Relaxed crystal structures

YCoNi3B (P6/mmm), relaxed in r2SCAN:
{"group": "P6/mmm", "cell": {"a": 5, "c": 6.877}, "sites": [["Y", "1a", 0, 0, 0], ["Y", "1b", 0, 0, 0.5], ["Co", "2c", "1/3", "2/3", 0], ["B", "2d", "1/3", "2/3", 0.5], ["Ni", "6i", 0.5, 0, 0.2946]]}

YNi4B (P6/mmm), no spin, relaxed in r2SCAN:
{"group": "P6/mmm", "cell": {"a": 4.946, "c": 6.882}, "sites": [["Y", "1a", 0, 0, 0], ["Y", "1b", 0, 0, 0.5], ["Ni", "2c", "1/3", "2/3", 0], ["B", "2d", "1/3", "2/3", 0.5], ["Ni", "6i", 0.5, 0, 0.2917]]}

CoNi2Pd (P4/mmm), relaxed in r2SCAN:
{"group": "P4/mmm", "cell": {"a": 3.636, "c": 3.608}, "sites": [["Co", "1a", 0, 0, 0], ["Pd", "1c", 0.5, 0.5, 0], ["Ni", "2e", 0, 0.5, 0.5]]}

FeCo2Ni2Zn (P4/mmm), relaxed in r2SCAN:
{"group": "P4/mmm", "cell": {"a": 2.78, "c": 8.793}, "sites": [["Fe", "1a", 0, 0, 0], ["Co", "2h", 0.5, 0.5, 0.1606], ["Ni", "2g", 0, 0, 0.3254], ["Zn", "1d", 0.5, 0.5, 0.5]]}
